Relaxed structures from a DFT study of the reaction SiH3* + H* → SiH2* + H2(g) (elimination from an adsorbed fragment; the group's H leaves with the other site's H, and its Si atom bonds to that site) at an atom of a step's edge and the lower terrace's nearest (C-SiH3 and Si-H) on otherwise H-covered 4H-SiC(0001) with bilayer steps

They can include metastable forms and reference structures, such as a clean host or a free molecule. Learned potentials proposed many of the starting structures, and made any amorphous part.

A slab (C80H66Si81), relaxed in r2SCAN+rVV10 with the first 96 atoms held:
227
Lattice="12.2996 0 0 0 21.3035 0 0 0 22.5" pbc="T T F"
H 0 1.775 6
H 3.075 1.775 6
H 6.15 1.775 6
H 9.225 1.775 6
H 1.537 4.438 6
H 4.612 4.438 6
H 7.687 4.438 6
H 10.762 4.438 6
H 0 7.101 6
H 3.075 7.101 6
H 6.15 7.101 6
H 9.225 7.101 6
H 1.537 9.764 6
H 4.612 9.764 6
H 7.687 9.764 6
H 10.762 9.764 6
H 0 12.427 6
H 3.075 12.427 6
H 6.15 12.427 6
H 9.225 12.427 6
H 1.537 15.09 6
H 4.612 15.09 6
H 7.687 15.09 6
H 10.762 15.09 6
H 0 17.753 6
H 3.075 17.753 6
H 6.15 17.753 6
H 9.225 17.753 6
H 1.537 20.416 6
H 4.612 20.416 6
H 7.687 20.416 6
H 10.762 20.416 6
C 0 1.775 7.08
C 3.075 1.775 7.08
C 6.15 1.775 7.08
C 9.225 1.775 7.08
C 1.537 4.438 7.08
C 4.612 4.438 7.08
C 7.687 4.438 7.08
C 10.762 4.438 7.08
C 0 7.101 7.08
C 3.075 7.101 7.08
C 6.15 7.101 7.08
C 9.225 7.101 7.08
C 1.537 9.764 7.08
C 4.612 9.764 7.08
C 7.687 9.764 7.08
C 10.762 9.764 7.08
C 0 12.427 7.08
C 3.075 12.427 7.08
C 6.15 12.427 7.08
C 9.225 12.427 7.08
C 1.537 15.09 7.08
C 4.612 15.09 7.08
C 7.687 15.09 7.08
C 10.762 15.09 7.08
C 0 17.753 7.08
C 3.075 17.753 7.08
C 6.15 17.753 7.08
C 9.225 17.753 7.08
C 1.537 20.416 7.08
C 4.612 20.416 7.08
C 7.687 20.416 7.08
C 10.762 20.416 7.08
Si 0 0 7.707
Si 3.075 0 7.707
Si 6.15 0 7.707
Si 9.225 0 7.707
Si 1.537 2.663 7.707
Si 4.612 2.663 7.707
Si 7.687 2.663 7.707
Si 10.762 2.663 7.707
Si 0 5.326 7.707
Si 3.075 5.326 7.707
Si 6.15 5.326 7.707
Si 9.225 5.326 7.707
Si 1.537 7.989 7.707
Si 4.612 7.989 7.707
Si 7.687 7.989 7.707
Si 10.762 7.989 7.707
Si 0 10.652 7.707
Si 3.075 10.652 7.707
Si 6.15 10.652 7.707
Si 9.225 10.652 7.707
Si 1.537 13.315 7.707
Si 4.612 13.315 7.707
Si 7.687 13.315 7.707
Si 10.762 13.315 7.707
Si 0 15.978 7.707
Si 3.075 15.978 7.707
Si 6.15 15.978 7.707
Si 9.225 15.978 7.707
Si 1.537 18.641 7.707
Si 4.612 18.641 7.707
Si 7.687 18.641 7.707
Si 10.762 18.641 7.707
C 0 0.005 9.546
C 3.075 0.004 9.546
C 6.15 0.004 9.546
C 9.225 0.005 9.546
C 1.538 2.647 9.578
C 4.612 2.646 9.578
C 7.687 2.647 9.578
C 10.762 2.648 9.578
C 0 5.295 9.601
C 3.077 5.296 9.598
C 6.148 5.295 9.598
C 9.225 5.295 9.601
C 1.538 7.967 9.601
C 4.612 7.991 9.626
C 7.687 7.967 9.601
C 10.762 7.967 9.603
C 0.001 10.643 9.609
C 3.076 10.648 9.621
C 6.149 10.648 9.621
C 9.224 10.643 9.609
C 1.531 13.326 9.586
C 4.612 13.325 9.586
C 7.693 13.325 9.586
C 10.762 13.32 9.596
C -0.001 15.996 9.6
C 3.075 15.995 9.6
C 6.15 15.995 9.6
C 9.226 15.996 9.6
C 1.537 18.676 9.649
C 4.612 18.676 9.649
C 7.688 18.676 9.649
C 10.762 18.677 9.649
Si 0 1.754 10.172
Si 3.075 1.753 10.172
Si 6.15 1.753 10.172
Si 9.225 1.754 10.172
Si 1.538 4.398 10.228
Si 4.612 4.397 10.227
Si 7.687 4.398 10.228
Si 10.762 4.398 10.23
Si 0 7.064 10.233
Si 3.077 7.065 10.229
Si 6.148 7.065 10.229
Si 9.225 7.064 10.233
Si 1.538 9.743 10.244
Si 7.687 9.743 10.244
Si 10.762 9.743 10.243
Si 0.001 12.429 10.205
Si 3.069 12.441 10.192
Si 6.156 12.441 10.192
Si 9.224 12.429 10.205
Si 1.536 15.101 10.212
Si 4.612 15.1 10.213
Si 7.689 15.101 10.212
Si 10.762 15.1 10.214
Si 0 17.771 10.245
Si 3.075 17.771 10.245
Si 6.15 17.771 10.245
Si 9.225 17.772 10.244
Si 4.613 9.78 10.311
Si 1.537 20.494 10.256
Si 4.612 20.494 10.256
Si 7.688 20.494 10.256
Si 10.762 20.495 10.256
H 0.008 12.463 11.697
H 3.049 12.51 11.67
H 6.173 12.51 11.671
H 9.217 12.463 11.697
H 1.536 15.087 11.702
H 4.613 15.086 11.703
H 7.688 15.087 11.702
H 10.762 15.093 11.705
H 0 17.736 11.736
H 3.075 17.736 11.736
H 6.15 17.736 11.736
H 9.225 17.736 11.736
C 0 1.583 12.047
C 3.075 1.582 12.047
C 6.15 1.582 12.047
C 9.225 1.583 12.047
C 1.536 4.285 12.115
C 4.612 4.283 12.115
C 7.689 4.285 12.115
C 10.762 4.289 12.117
C 0 6.986 12.121
C 3.074 6.968 12.109
C 6.151 6.968 12.109
C 9.225 6.986 12.121
C 1.542 9.62 12.116
C 7.684 9.619 12.116
C 10.763 9.631 12.118
C 4.613 9.678 12.242
Si 1.537 0.514 12.346
Si 4.612 0.514 12.346
Si 7.688 0.514 12.346
Si 10.762 0.514 12.346
H 1.555 10.631 12.547
H 7.671 10.63 12.547
H 10.762 10.645 12.545
Si -0.001 3.357 12.718
Si 3.074 3.356 12.718
Si 6.151 3.356 12.718
Si 9.226 3.357 12.718
Si 1.535 6.073 12.731
Si 4.613 6.07 12.728
Si 7.691 6.073 12.731
Si 10.762 6.08 12.734
Si -0.001 8.763 12.749
Si 9.226 8.763 12.749
Si 3.06 8.724 12.755
Si 6.166 8.724 12.755
Si 4.618 11.04 13.58
H 3.425 11.914 13.556
H 5.832 11.887 13.567
H 1.537 21.196 13.697
H 4.612 21.196 13.697
H 7.688 21.197 13.698
H 10.763 21.195 13.696
H 0.001 3.347 14.208
H 3.074 3.347 14.208
H 6.151 3.347 14.208
H 9.224 3.347 14.208
H 1.541 6.085 14.222
H 4.613 6.092 14.219
H 7.684 6.085 14.222
H 10.762 6.088 14.225
H 3 8.674 14.242
H 6.225 8.676 14.242
H 0 8.769 14.239
H 9.225 8.769 14.239
H 4.605 10.35 14.89
